Relaxed structures from a DFT study of the fcc Cu(111) / 14.9 O atoms per nm² / hcp Ru(0001) junction

They can include metastable forms and reference structures, such as a clean host or a free molecule. Learned potentials proposed many of the starting structures, and made any amorphous part.

The stack (Cu62O11Ru60), relaxed in r2SCAN under constraints:
133
Lattice="9.2423 0 0 -4.6212 8.0041 0 0 0 34" pbc="T T F"
Cu 5.332 0.205 6.5
Cu 2.844 0.821 6.5
Cu 0.355 1.437 6.5
Cu 7.109 2.052 6.5
Cu 4.621 2.668 6.5
Cu 2.133 3.284 6.5
Cu -0.355 3.899 6.5
Cu 6.399 4.515 6.5
Cu 3.91 5.131 6.5
Cu 1.422 5.747 6.5
Cu -1.066 6.362 6.5
Cu -3.555 6.978 6.5
Cu 3.199 7.594 6.5
Cu 1.422 0.41 8.544
Cu 8.176 1.026 8.544
Cu 5.688 1.642 8.544
Cu 3.199 2.258 8.544
Cu 0.711 2.873 8.544
Cu -1.777 3.489 8.544
Cu 4.977 4.105 8.544
Cu 2.488 4.72 8.544
Cu 0 5.336 8.544
Cu -2.488 5.952 8.544
Cu 4.266 6.567 8.544
Cu 1.777 7.183 8.544
Cu -0.711 7.799 8.544
Cu 6.77 0.611 10.545
Cu 0.368 6.779 10.534
Cu 4.244 1.212 10.579
Cu 1.775 1.818 10.639
Cu -0.717 2.423 10.574
Cu 6.05 3.09 10.577
Cu 3.503 3.696 10.555
Cu 1.045 4.3 10.561
Cu -1.453 4.928 10.574
Cu 5.333 5.53 10.619
Cu 2.856 6.148 10.562
Cu -2.133 7.383 10.623
Cu -4.595 7.983 10.615
Cu 4.531 2.654 12.483
Cu -0.429 3.857 12.532
Cu 5.4 0.255 12.564
Cu 7.062 2.027 12.63
Cu 1.993 3.318 12.645
Cu 3.831 5.114 12.631
Cu 1.423 5.762 12.558
Cu -0.95 6.342 12.587
Cu 3.215 7.522 12.593
Cu 0.21 1.417 12.704
Cu -3.503 6.933 12.723
Cu 2.975 0.691 12.823
Cu 6.496 4.554 12.779
O 4.953 3.975 13.888
O 1.758 1.696 13.987
Cu 0.419 4.853 14.538
Cu 5.244 1.878 14.633
Cu 7.419 0.661 14.666
Cu -1.521 3.182 14.687
Cu 2.557 6.103 14.665
Cu -1.903 6.212 14.731
Cu 0.409 7.355 14.663
Cu 0.756 0.307 14.889
Cu 4.913 5.634 14.855
Cu 2.31 3.134 15.115
O 3.978 7.236 15.723
O -0.976 4.68 15.843
O 3.849 2.094 15.929
O 6.949 1.989 16.271
O 2.363 4.709 16.254
O -2.337 7.289 16.35
O 0.705 7.336 16.613
O 0.726 1.981 16.665
O 5.355 4.709 16.681
Ru 6.175 0.725 17.848
Ru 3.832 2.002 17.809
Ru -0.805 4.67 17.834
Ru 3.834 7.327 17.834
Ru 1.546 0.597 17.878
Ru -0.885 1.995 17.857
Ru 6.174 3.27 17.859
Ru 1.538 3.397 17.878
Ru 3.736 4.678 17.873
Ru 1.541 5.942 17.853
Ru -3.067 6.082 17.897
Ru -0.887 7.336 17.866
Ru 7.676 0.666 19.94
Ru 5.365 1.996 19.947
Ru -1.565 3.335 19.944
Ru 3.052 6.005 19.946
Ru 3.058 0.668 19.96
Ru 0.744 2.005 19.964
Ru 3.058 3.332 19.955
Ru 0.746 4.673 19.955
Ru 5.363 4.66 19.976
Ru -1.56 6.001 19.96
Ru -3.881 7.34 19.964
Ru 0.751 7.336 19.961
Ru 1.511 0.669 22.118
Ru 6.135 0.664 22.114
Ru -0.798 1.999 22.113
Ru 1.512 3.333 22.118
Ru 6.135 3.333 22.117
Ru 3.824 4.668 22.117
Ru -3.109 6 22.116
Ru 1.513 6.003 22.116
Ru -0.792 7.336 22.116
Ru 3.823 2 22.154
Ru -0.798 4.665 22.159
Ru 3.819 7.337 22.16
Ru 3.059 0.666 24.266
Ru 7.68 0.666 24.266
Ru 0.748 2 24.266
Ru 5.369 2 24.266
Ru -1.563 3.334 24.266
Ru 3.059 3.334 24.266
Ru 0.748 4.668 24.266
Ru 5.369 4.668 24.266
Ru -1.563 6.002 24.266
Ru 3.059 6.002 24.266
Ru -3.873 7.336 24.266
Ru 0.748 7.336 24.266
Ru 1.518 0.666 26.413
Ru 6.139 0.666 26.413
Ru -0.792 2 26.413
Ru 3.829 2 26.413
Ru 1.518 3.334 26.413
Ru 6.139 3.334 26.413
Ru -0.792 4.668 26.413
Ru 3.829 4.668 26.413
Ru -3.103 6.002 26.413
Ru 1.518 6.002 26.413
Ru -0.792 7.336 26.413
Ru 3.829 7.336 26.413

The stack (Cu65O11Ru60), relaxed in r2SCAN under constraints:
136
Lattice="9.2423 0 0 -4.6212 8.0041 0 0 0 34" pbc="T T F"
Cu 5.332 0.205 6.5
Cu 2.844 0.821 6.5
Cu 0.355 1.437 6.5
Cu 7.109 2.052 6.5
Cu 4.621 2.668 6.5
Cu 2.133 3.284 6.5
Cu -0.355 3.899 6.5
Cu 6.399 4.515 6.5
Cu 3.91 5.131 6.5
Cu 1.422 5.747 6.5
Cu -1.066 6.362 6.5
Cu -3.555 6.978 6.5
Cu 3.199 7.594 6.5
Cu 1.422 0.41 8.544
Cu 8.176 1.026 8.544
Cu 5.688 1.642 8.544
Cu 3.199 2.258 8.544
Cu 0.711 2.873 8.544
Cu -1.777 3.489 8.544
Cu 4.977 4.105 8.544
Cu 2.488 4.72 8.544
Cu 0 5.336 8.544
Cu -2.488 5.952 8.544
Cu 4.266 6.567 8.544
Cu 1.777 7.183 8.544
Cu -0.711 7.799 8.544
Cu 9.232 0.001 10.599
Cu 6.751 0.609 10.599
Cu 4.262 1.223 10.57
Cu 1.766 1.85 10.57
Cu -0.725 2.465 10.581
Cu 6.04 3.078 10.572
Cu 3.557 3.697 10.57
Cu 1.062 4.311 10.572
Cu -1.426 4.925 10.569
Cu 5.336 5.548 10.581
Cu 2.844 6.16 10.598
Cu 0.354 6.762 10.581
Cu -2.138 7.387 10.572
Cu 5.302 0.163 12.627
Cu 2.811 0.828 12.598
Cu 0.322 1.478 12.627
Cu 7.081 2.055 12.642
Cu 4.622 2.644 12.599
Cu 2.143 3.304 12.598
Cu -0.366 3.916 12.62
Cu 6.409 4.51 12.621
Cu 3.953 5.133 12.627
Cu 1.423 5.728 12.642
Cu -1.086 6.351 12.619
Cu -3.549 6.995 12.642
Cu 3.192 7.594 12.688
Cu 1.333 0.505 14.62
Cu 5.639 1.527 14.62
Cu 3.191 2.26 14.571
Cu 0.757 2.985 14.611
Cu 5.038 4.005 14.612
Cu 2.601 4.747 14.618
Cu -0.841 7.791 14.609
Cu 8.122 1.036 14.689
Cu -1.747 3.465 14.663
Cu -0.006 5.381 14.661
Cu -2.534 5.932 14.663
Cu 4.289 6.604 14.688
Cu 1.783 7.141 14.69
O -1.432 4.929 16.276
O 7.83 2.149 16.428
O 0.965 6.341 16.431
O 5.39 6.301 16.433
O 0.865 0.867 16.528
O 5.555 0.949 16.528
O 3.187 2.261 16.499
O 0.859 3.546 16.527
O 5.463 3.636 16.529
O 3.14 4.97 16.526
O -1.382 7.607 16.52
Ru 2.437 0.93 17.834
Ru 4.71 2.277 17.837
Ru 2.41 3.576 17.834
Ru 7.05 3.605 17.825
Ru 0.087 4.938 17.822
Ru -2.205 6.251 17.824
Ru 7.07 0.902 17.884
Ru 0.057 2.229 17.852
Ru 4.718 4.986 17.854
Ru 2.421 6.307 17.882
Ru 0.153 7.576 17.854
Ru 4.686 7.582 17.887
Ru 1.651 2.259 20.05
Ru 6.283 2.259 20.012
Ru -0.658 3.602 20.011
Ru 1.647 4.941 20.012
Ru 6.275 4.924 20.01
Ru -0.669 6.263 20.012
Ru -2.98 7.589 20.013
Ru 3.961 0.931 20.052
Ru 8.581 0.922 20.062
Ru 3.955 3.596 20.053
Ru 3.955 6.266 20.064
Ru 1.653 7.6 20.061
Ru 2.417 0.921 22.181
Ru 7.039 0.929 22.201
Ru 0.104 2.264 22.19
Ru 4.735 2.265 22.181
Ru 2.411 3.598 22.181
Ru 7.039 3.597 22.183
Ru 0.107 4.929 22.183
Ru 4.733 4.932 22.191
Ru -2.203 6.263 22.183
Ru 2.415 6.263 22.202
Ru 0.107 7.593 22.19
Ru 4.73 7.596 22.203
Ru 3.961 0.927 24.319
Ru 8.582 0.927 24.319
Ru 1.65 2.261 24.319
Ru 6.271 2.261 24.319
Ru -0.66 3.595 24.319
Ru 3.961 3.595 24.319
Ru 1.65 4.929 24.319
Ru 6.271 4.929 24.319
Ru -0.66 6.263 24.319
Ru 3.961 6.263 24.319
Ru -2.971 7.597 24.319
Ru 1.65 7.597 24.319
Ru 2.42 0.927 26.465
Ru 7.042 0.927 26.465
Ru 0.11 2.261 26.465
Ru 4.731 2.261 26.465
Ru 2.42 3.595 26.465
Ru 7.042 3.595 26.465
Ru 0.11 4.929 26.465
Ru 4.731 4.929 26.465
Ru -2.201 6.263 26.465
Ru 2.42 6.263 26.465
Ru 0.11 7.597 26.465
Ru 4.731 7.597 26.465

The stack (Cu65O11Ru58), relaxed in r2SCAN under constraints:
134
Lattice="9.2423 0 0 -4.6212 8.0041 0 0 0 34" pbc="T T F"
Cu 5.332 0.205 6.5
Cu 2.844 0.821 6.5
Cu 0.355 1.437 6.5
Cu 7.109 2.052 6.5
Cu 4.621 2.668 6.5
Cu 2.133 3.284 6.5
Cu -0.355 3.899 6.5
Cu 6.399 4.515 6.5
Cu 3.91 5.131 6.5
Cu 1.422 5.747 6.5
Cu -1.066 6.362 6.5
Cu -3.555 6.978 6.5
Cu 3.199 7.594 6.5
Cu 1.422 0.41 8.544
Cu 8.176 1.026 8.544
Cu 5.688 1.642 8.544
Cu 3.199 2.258 8.544
Cu 0.711 2.873 8.544
Cu -1.777 3.489 8.544
Cu 4.977 4.105 8.544
Cu 2.488 4.72 8.544
Cu 0 5.336 8.544
Cu -2.488 5.952 8.544
Cu 4.266 6.567 8.544
Cu 1.777 7.183 8.544
Cu -0.711 7.799 8.544
Cu 6.749 0.602 10.581
Cu 4.277 1.234 10.593
Cu 1.775 1.846 10.599
Cu -0.717 2.453 10.571
Cu 6.032 3.076 10.565
Cu 3.543 3.691 10.586
Cu 1.06 4.314 10.589
Cu -1.428 4.926 10.568
Cu 5.327 5.543 10.565
Cu 2.832 6.152 10.583
Cu 0.361 6.776 10.587
Cu -2.125 7.401 10.575
Cu 4.607 7.997 10.573
Cu 0.328 1.399 12.624
Cu 7.059 2.035 12.597
Cu 4.597 2.704 12.647
Cu -0.38 3.866 12.6
Cu 6.375 4.508 12.589
Cu 3.911 5.15 12.616
Cu -1.051 6.351 12.6
Cu -3.531 6.995 12.577
Cu 5.356 0.189 12.679
Cu 2.901 0.856 12.652
Cu 2.102 3.313 12.656
Cu 1.412 5.775 12.671
Cu 3.16 7.568 12.651
Cu 1.537 0.406 14.589
Cu 8.071 1.024 14.603
Cu 5.541 1.663 14.648
Cu 0.652 2.774 14.62
Cu -1.854 3.459 14.569
Cu 2.53 4.828 14.641
Cu -0.018 5.216 14.608
Cu -2.454 5.922 14.565
Cu 4.364 6.658 14.58
Cu -0.682 7.683 14.644
Cu 3.154 2.412 14.707
Cu 4.971 4.193 14.667
Cu 1.783 7.181 15.061
O 7.277 0.532 16.381
O 2.623 5.763 16.448
O 0.195 7.174 16.417
O 2.562 0.445 16.477
O 4.956 1.809 16.532
O 0.314 1.9 16.504
O 2.623 3.122 16.493
O 7.227 3.236 16.501
O 0.264 4.569 16.498
O 4.93 7.109 16.487
O 4.967 4.507 16.574
Ru 4.174 0.51 17.756
Ru 8.726 0.462 17.752
Ru 6.451 1.789 17.753
Ru 1.893 1.851 17.779
Ru -0.496 3.219 17.788
Ru 1.883 4.5 17.757
Ru 6.443 4.521 17.811
Ru 4.106 5.806 17.769
Ru -0.471 5.889 17.797
Ru -2.775 7.13 17.802
Ru 2.61 0.5 19.919
Ru 7.211 0.464 19.896
Ru 0.292 1.836 19.891
Ru 4.908 1.862 19.913
Ru 2.646 3.167 19.91
Ru 7.219 3.158 19.913
Ru 0.305 4.508 19.913
Ru 4.894 4.481 19.939
Ru -2.014 5.84 19.878
Ru 2.582 5.854 19.913
Ru 0.33 7.184 19.92
Ru 4.909 7.168 19.914
Ru 4.151 0.498 22.055
Ru 8.763 0.505 22.078
Ru 1.836 1.842 22.078
Ru 6.459 1.829 22.076
Ru -0.475 3.173 22.062
Ru 4.147 3.165 22.058
Ru 1.841 4.499 22.078
Ru 6.461 4.509 22.086
Ru -0.476 5.84 22.088
Ru 4.148 5.836 22.058
Ru -2.783 7.168 22.078
Ru 1.841 7.173 22.059
Ru 2.604 0.502 24.203
Ru 7.226 0.502 24.203
Ru 0.294 1.836 24.203
Ru 4.915 1.836 24.203
Ru 2.604 3.17 24.203
Ru 7.226 3.17 24.203
Ru 0.294 4.504 24.203
Ru 4.915 4.504 24.203
Ru -2.017 5.838 24.203
Ru 2.604 5.838 24.203
Ru 0.294 7.172 24.203
Ru 4.915 7.172 24.203
Ru 4.145 0.502 26.349
Ru 8.766 0.502 26.349
Ru 1.834 1.836 26.349
Ru 6.455 1.836 26.349
Ru -0.476 3.17 26.349
Ru 4.145 3.17 26.349
Ru 1.834 4.504 26.349
Ru 6.455 4.504 26.349
Ru -0.476 5.838 26.349
Ru 4.145 5.838 26.349
Ru -2.787 7.172 26.349
Ru 1.834 7.172 26.349

The stack (Cu64O11Ru60), relaxed in r2SCAN under constraints:
135
Lattice="9.2423 0 0 -4.6212 8.0041 0 0 0 34" pbc="T T F"
Cu 5.332 0.205 6.5
Cu 2.844 0.821 6.5
Cu 0.355 1.437 6.5
Cu 7.109 2.052 6.5
Cu 4.621 2.668 6.5
Cu 2.133 3.284 6.5
Cu -0.355 3.899 6.5
Cu 6.399 4.515 6.5
Cu 3.91 5.131 6.5
Cu 1.422 5.747 6.5
Cu -1.066 6.362 6.5
Cu -3.555 6.978 6.5
Cu 3.199 7.594 6.5
Cu 1.422 0.41 8.544
Cu 8.176 1.026 8.544
Cu 5.688 1.642 8.544
Cu 3.199 2.258 8.544
Cu 0.711 2.873 8.544
Cu -1.777 3.489 8.544
Cu 4.977 4.105 8.544
Cu 2.488 4.72 8.544
Cu 0 5.336 8.544
Cu -2.488 5.952 8.544
Cu 4.266 6.567 8.544
Cu 1.777 7.183 8.544
Cu -0.711 7.799 8.544
Cu 0.005 0 10.567
Cu 6.758 0.607 10.56
Cu 4.258 1.233 10.576
Cu 1.78 1.848 10.572
Cu -0.711 2.464 10.586
Cu 6.041 3.074 10.585
Cu 3.567 3.682 10.6
Cu 1.064 4.3 10.599
Cu -1.429 4.918 10.592
Cu 5.334 5.538 10.573
Cu 2.838 6.147 10.574
Cu 0.345 6.754 10.58
Cu -2.133 7.387 10.579
Cu 5.305 0.143 12.563
Cu 2.819 0.83 12.623
Cu 0.378 1.446 12.617
Cu 7.171 2.052 12.609
Cu 2.164 3.28 12.642
Cu 6.377 4.515 12.634
Cu 3.914 5.127 12.615
Cu 1.416 5.754 12.639
Cu -3.559 6.972 12.614
Cu 3.222 7.583 12.593
Cu 4.612 2.658 12.706
Cu -0.385 3.901 12.668
Cu -1.087 6.377 12.651
O 5.784 1.506 13.864
Cu 1.436 0.365 14.615
Cu 8.277 1.084 14.632
Cu 0.724 2.943 14.628
Cu 2.46 4.791 14.629
Cu -2.502 5.909 14.627
Cu 4.201 6.618 14.601
Cu 1.742 7.275 14.636
Cu 3.15 2.265 14.738
Cu -1.867 3.447 14.706
Cu 4.877 4.17 14.672
Cu -0.024 5.367 14.651
Cu -0.717 7.826 14.67
O 3.986 1.123 16.198
O 1.511 2.918 16.436
O 6.38 2.874 16.415
O 3.936 4.109 16.454
O -2.805 5.517 16.524
O 3.976 6.73 16.534
O 1.641 7.94 16.492
O 1.629 0.158 16.561
O -0.704 1.44 16.559
O 0.088 5.455 16.604
Ru 5.431 1.441 17.636
Ru 7.806 0.048 17.849
Ru 3.2 0.202 17.844
Ru 0.874 1.561 17.835
Ru 5.544 4.092 17.802
Ru -3.705 6.782 17.849
Ru -1.478 2.764 17.903
Ru 0.879 4.142 17.936
Ru 3.23 5.44 17.899
Ru 0.88 6.771 17.946
Ru 3.168 2.847 18.002
Ru -1.41 5.465 17.974
Ru 4.745 0.121 20.02
Ru 2.424 1.44 20.032
Ru 4.753 2.784 19.995
Ru 0.114 0.123 20.068
Ru 7.052 1.47 20.056
Ru 0.108 2.806 20.059
Ru -2.194 4.132 20.051
Ru 2.415 4.126 20.057
Ru 0.117 5.467 20.148
Ru 4.729 5.466 20.061
Ru -2.189 6.795 20.059
Ru 2.412 6.796 20.056
Ru 3.197 0.131 22.221
Ru 7.81 0.12 22.193
Ru 0.885 1.468 22.19
Ru 5.497 1.454 22.18
Ru -1.434 2.789 22.229
Ru 3.194 2.795 22.209
Ru 0.881 4.13 22.241
Ru 5.507 4.122 22.191
Ru -1.428 5.461 22.242
Ru 3.195 5.46 22.224
Ru -3.728 6.795 22.198
Ru 0.879 6.8 22.247
Ru 0.114 0.125 24.345
Ru 4.735 0.125 24.345
Ru 2.425 1.459 24.345
Ru 7.046 1.459 24.345
Ru 0.114 2.793 24.345
Ru 4.735 2.793 24.345
Ru -2.196 4.127 24.345
Ru 2.425 4.127 24.345
Ru 0.114 5.461 24.345
Ru 4.735 5.461 24.345
Ru -2.196 6.795 24.345
Ru 2.425 6.795 24.345
Ru 3.195 0.125 26.491
Ru 7.816 0.125 26.491
Ru 0.884 1.459 26.491
Ru 5.506 1.459 26.491
Ru -1.426 2.793 26.491
Ru 3.195 2.793 26.491
Ru 0.884 4.127 26.491
Ru 5.506 4.127 26.491
Ru -1.426 5.461 26.491
Ru 3.195 5.461 26.491
Ru -3.737 6.795 26.491
Ru 0.884 6.795 26.491

The stack (Cu65O11Ru60), relaxed in r2SCAN under constraints:
136
Lattice="9.2423 0 0 -4.6212 8.0041 0 0 0 34" pbc="T T F"
Cu 5.332 0.205 6.5
Cu 2.844 0.821 6.5
Cu 0.355 1.437 6.5
Cu 7.109 2.052 6.5
Cu 4.621 2.668 6.5
Cu 2.133 3.284 6.5
Cu -0.355 3.899 6.5
Cu 6.399 4.515 6.5
Cu 3.91 5.131 6.5
Cu 1.422 5.747 6.5
Cu -1.066 6.362 6.5
Cu -3.555 6.978 6.5
Cu 3.199 7.594 6.5
Cu 1.422 0.41 8.544
Cu 8.176 1.026 8.544
Cu 5.688 1.642 8.544
Cu 3.199 2.258 8.544
Cu 0.711 2.873 8.544
Cu -1.777 3.489 8.544
Cu 4.977 4.105 8.544
Cu 2.488 4.72 8.544
Cu 0 5.336 8.544
Cu -2.488 5.952 8.544
Cu 4.266 6.567 8.544
Cu 1.777 7.183 8.544
Cu -0.711 7.799 8.544
Cu 9.229 0.005 10.584
Cu 6.744 0.612 10.576
Cu 4.264 1.234 10.579
Cu 1.772 1.848 10.578
Cu -0.718 2.461 10.569
Cu 6.044 3.084 10.58
Cu 3.562 3.697 10.589
Cu 1.064 4.297 10.58
Cu -1.423 4.925 10.575
Cu 5.33 5.551 10.582
Cu 2.838 6.147 10.589
Cu 0.352 6.765 10.579
Cu -2.14 7.392 10.577
Cu 5.316 0.185 12.619
Cu 2.844 0.838 12.615
Cu 0.34 1.467 12.627
Cu 7.107 2.04 12.615
Cu 4.658 2.669 12.638
Cu 2.16 3.275 12.626
Cu -0.374 3.886 12.616
Cu 6.397 4.54 12.623
Cu 1.395 5.699 12.629
Cu -1.096 6.363 12.614
Cu -3.584 7.027 12.632
Cu 3.16 7.582 12.626
Cu 3.939 5.144 12.652
Cu 1.433 0.534 14.63
Cu 8.181 1.043 14.634
Cu 5.725 1.532 14.647
Cu 3.289 2.266 14.638
Cu 0.739 2.949 14.643
Cu -1.776 3.448 14.619
Cu 2.553 4.705 14.627
Cu -0.126 5.311 14.633
Cu -2.583 6.038 14.63
Cu 1.695 7.071 14.619
Cu -0.756 7.786 14.612
Cu 5.019 4.107 14.677
Cu 4.223 6.626 14.67
O 6.364 3.611 16.244
O 3.676 7.947 16.29
O 3.766 5.006 16.47
O 1.466 6.383 16.547
O 1.391 0.981 16.601
O 6.033 1.075 16.637
O 3.725 2.369 16.601
O 1.348 3.602 16.561
O -0.794 5.01 16.597
O -3.178 6.31 16.586
O -0.873 7.692 16.576
Ru -2.44 4.905 17.821
Ru 2.221 5.007 17.839
Ru 2.289 7.689 17.832
Ru -0.16 0.996 17.868
Ru 4.473 1.021 17.9
Ru 2.168 2.339 17.897
Ru 6.841 2.398 17.88
Ru -0.132 3.632 17.915
Ru -0.076 6.376 17.877
Ru -2.421 7.647 17.879
Ru 4.497 3.695 17.966
Ru 4.493 6.301 17.954
Ru 6.049 0.98 20.041
Ru -0.885 2.325 20.002
Ru 6.052 3.665 20.033
Ru -0.891 5.007 20.048
Ru 1.426 6.33 20.05
Ru 3.735 7.662 20.033
Ru 1.436 0.993 20.059
Ru 3.733 2.326 20.066
Ru 1.424 3.664 20.056
Ru 3.728 5.003 20.067
Ru -3.19 6.335 20.056
Ru -0.885 7.66 20.067
Ru -0.124 0.992 22.203
Ru 4.502 0.994 22.206
Ru 2.183 2.324 22.209
Ru 6.815 2.322 22.206
Ru -0.126 3.656 22.205
Ru 4.5 3.659 22.225
Ru -2.427 4.983 22.196
Ru 2.192 4.993 22.215
Ru -0.113 6.327 22.208
Ru 4.501 6.321 22.219
Ru -2.433 7.652 22.211
Ru 2.197 7.668 22.201
Ru 1.426 0.99 24.346
Ru 6.047 0.99 24.346
Ru -0.885 2.324 24.346
Ru 3.736 2.324 24.346
Ru 1.426 3.658 24.346
Ru 6.047 3.658 24.346
Ru -0.885 4.992 24.346
Ru 3.736 4.992 24.346
Ru -3.196 6.326 24.346
Ru 1.426 6.326 24.346
Ru -0.885 7.66 24.346
Ru 3.736 7.66 24.346
Ru -0.115 0.99 26.493
Ru 4.506 0.99 26.493
Ru 2.196 2.324 26.493
Ru 6.817 2.324 26.493
Ru -0.115 3.658 26.493
Ru 4.506 3.658 26.493
Ru -2.425 4.992 26.493
Ru 2.196 4.992 26.493
Ru -0.115 6.326 26.493
Ru 4.506 6.326 26.493
Ru -2.425 7.66 26.493
Ru 2.196 7.66 26.493

The stack (Cu63O11Ru60), relaxed in r2SCAN under constraints:
134
Lattice="9.2423 0 0 -4.6212 8.0041 0 0 0 34" pbc="T T F"
Cu 5.332 0.205 6.5
Cu 2.844 0.821 6.5
Cu 0.355 1.437 6.5
Cu 7.109 2.052 6.5
Cu 4.621 2.668 6.5
Cu 2.133 3.284 6.5
Cu -0.355 3.899 6.5
Cu 6.399 4.515 6.5
Cu 3.91 5.131 6.5
Cu 1.422 5.747 6.5
Cu -1.066 6.362 6.5
Cu -3.555 6.978 6.5
Cu 3.199 7.594 6.5
Cu 1.422 0.41 8.544
Cu 8.176 1.026 8.544
Cu 5.688 1.642 8.544
Cu 3.199 2.258 8.544
Cu 0.711 2.873 8.544
Cu -1.777 3.489 8.544
Cu 4.977 4.105 8.544
Cu 2.488 4.72 8.544
Cu 0 5.336 8.544
Cu -2.488 5.952 8.544
Cu 4.266 6.567 8.544
Cu 1.777 7.183 8.544
Cu -0.711 7.799 8.544
Cu 6.744 0.598 10.59
Cu 4.259 1.239 10.556
Cu 1.76 1.849 10.568
Cu -0.73 2.458 10.585
Cu 6.044 3.062 10.573
Cu 3.537 3.676 10.571
Cu 1.057 4.3 10.578
Cu -1.406 4.936 10.575
Cu 5.336 5.531 10.593
Cu 2.847 6.143 10.6
Cu 0.364 6.76 10.566
Cu -2.139 7.387 10.601
Cu 4.611 7.977 10.616
Cu 5.218 0.213 12.593
Cu 2.845 0.919 12.594
Cu 0.358 1.436 12.597
Cu 7.056 2.032 12.617
Cu 4.642 2.7 12.633
Cu -0.382 3.907 12.649
Cu 6.472 4.464 12.588
Cu 3.912 5.059 12.62
Cu 1.429 5.716 12.646
Cu -1.005 6.389 12.63
Cu 2.086 3.276 12.655
Cu -3.536 6.953 12.652
Cu 3.11 7.532 12.662
O 7.411 0.875 14.246
O -3.278 6.738 14.573
Cu 5.395 1.516 14.668
Cu 1.567 1.767 14.682
Cu -0.835 2.593 14.653
Cu 3.478 3.295 14.668
Cu 1.011 4.273 14.674
Cu 5.348 4.858 14.665
Cu -1.317 5.139 14.698
Cu 2.952 5.793 14.705
Cu 0.71 6.886 14.663
Cu -1.541 7.776 14.686
Cu 4.436 7.904 14.714
O 2.135 0.66 16.262
O 3.689 6.736 16.261
O -0.585 1.935 16.491
O 5.614 1.828 16.611
O 3.244 3.18 16.639
O 5.535 4.58 16.639
O -1.402 5.845 16.615
O 0.957 7.183 16.612
O 0.934 4.438 16.657
Ru 4.826 0.521 17.942
Ru 2.479 1.777 17.914
Ru 7.182 1.887 17.919
Ru 4.809 3.181 17.904
Ru -2.163 4.548 17.943
Ru 0.165 5.848 17.901
Ru 4.711 5.937 17.884
Ru 2.551 7.161 17.893
Ru -2.167 7.293 17.874
Ru 0.11 3.134 17.97
Ru 2.472 4.495 17.97
Ru 0.162 0.561 18.053
Ru 3.263 0.522 20.034
Ru 7.846 0.524 20.047
Ru 3.244 5.857 20.039
Ru -3.668 7.172 20.03
Ru 0.955 1.875 20.069
Ru 5.536 1.863 20.095
Ru -1.39 3.213 20.059
Ru 3.268 3.216 20.095
Ru 5.56 4.513 20.08
Ru 0.947 4.559 20.102
Ru -1.364 5.856 20.069
Ru 0.913 7.194 20.085
Ru 0.173 0.525 22.204
Ru 2.491 1.855 22.234
Ru 7.109 1.869 22.233
Ru 0.164 3.198 22.234
Ru 4.795 3.197 22.23
Ru 0.168 5.866 22.23
Ru 4.785 5.871 22.23
Ru -2.137 7.209 22.231
Ru 2.488 7.191 22.231
Ru 4.798 0.527 22.259
Ru -2.142 4.541 22.258
Ru 2.483 4.526 22.264
Ru 3.248 0.531 24.37
Ru 7.869 0.531 24.37
Ru 0.938 1.865 24.37
Ru 5.559 1.865 24.37
Ru -1.373 3.199 24.37
Ru 3.248 3.199 24.37
Ru 0.938 4.533 24.37
Ru 5.559 4.533 24.37
Ru -1.373 5.867 24.37
Ru 3.248 5.867 24.37
Ru -3.683 7.201 24.37
Ru 0.938 7.201 24.37
Ru 0.168 0.531 26.516
Ru 4.789 0.531 26.516
Ru 2.478 1.865 26.516
Ru 7.099 1.865 26.516
Ru 0.168 3.199 26.516
Ru 4.789 3.199 26.516
Ru -2.143 4.533 26.516
Ru 2.478 4.533 26.516
Ru 0.168 5.867 26.516
Ru 4.789 5.867 26.516
Ru -2.143 7.201 26.516
Ru 2.478 7.201 26.516

One of the parted halves (Cu65O3), relaxed in r2SCAN with the first 26 atoms held:
68
Lattice="9.2423 0 0 -4.6212 8.0041 0 0 0 34" pbc="T T F"
Cu 5.332 0.205 6.5
Cu 2.844 0.821 6.5
Cu 0.355 1.437 6.5
Cu 7.109 2.052 6.5
Cu 4.621 2.668 6.5
Cu 2.133 3.284 6.5
Cu -0.355 3.899 6.5
Cu 6.399 4.515 6.5
Cu 3.91 5.131 6.5
Cu 1.422 5.747 6.5
Cu -1.066 6.362 6.5
Cu -3.555 6.978 6.5
Cu 3.199 7.594 6.5
Cu 1.422 0.41 8.544
Cu 8.176 1.026 8.544
Cu 5.688 1.642 8.544
Cu 3.199 2.258 8.544
Cu 0.711 2.873 8.544
Cu -1.777 3.489 8.544
Cu 4.977 4.105 8.544
Cu 2.488 4.72 8.544
Cu 0 5.336 8.544
Cu -2.488 5.952 8.544
Cu 4.266 6.567 8.544
Cu 1.777 7.183 8.544
Cu -0.711 7.799 8.544
Cu 9.237 0 10.583
Cu 6.756 0.613 10.576
Cu 4.263 1.233 10.579
Cu 1.764 1.842 10.58
Cu -0.713 2.455 10.582
Cu 6.033 3.073 10.582
Cu 3.555 3.687 10.584
Cu 1.057 4.311 10.576
Cu -1.426 4.925 10.582
Cu 5.324 5.531 10.577
Cu 2.838 6.153 10.572
Cu 0.346 6.766 10.584
Cu -2.134 7.378 10.579
Cu 5.331 0.209 12.595
Cu 2.836 0.817 12.579
Cu 7.096 2.04 12.611
Cu 2.116 3.282 12.595
Cu -0.352 3.895 12.612
Cu 6.388 4.521 12.611
Cu 3.889 5.123 12.623
Cu 1.417 5.755 12.623
Cu -3.559 6.965 12.595
Cu 3.202 7.582 12.622
Cu 0.328 1.44 12.658
Cu 4.631 2.679 12.658
Cu -1.068 6.337 12.658
Cu 1.442 0.423 14.589
Cu 3.194 2.219 14.588
Cu -1.785 3.484 14.553
Cu 2.514 4.713 14.633
Cu 4.241 6.592 14.632
Cu 1.75 7.15 14.631
Cu -0.747 7.81 14.589
Cu 8.225 1.034 14.718
Cu 5.617 1.691 14.721
Cu 0.69 2.784 14.723
Cu 4.955 4.044 14.719
Cu -0.047 5.373 14.72
Cu -2.416 5.977 14.721
O 6.724 0.605 15.744
O 1.075 4.286 15.745
O 5.333 5.561 15.744
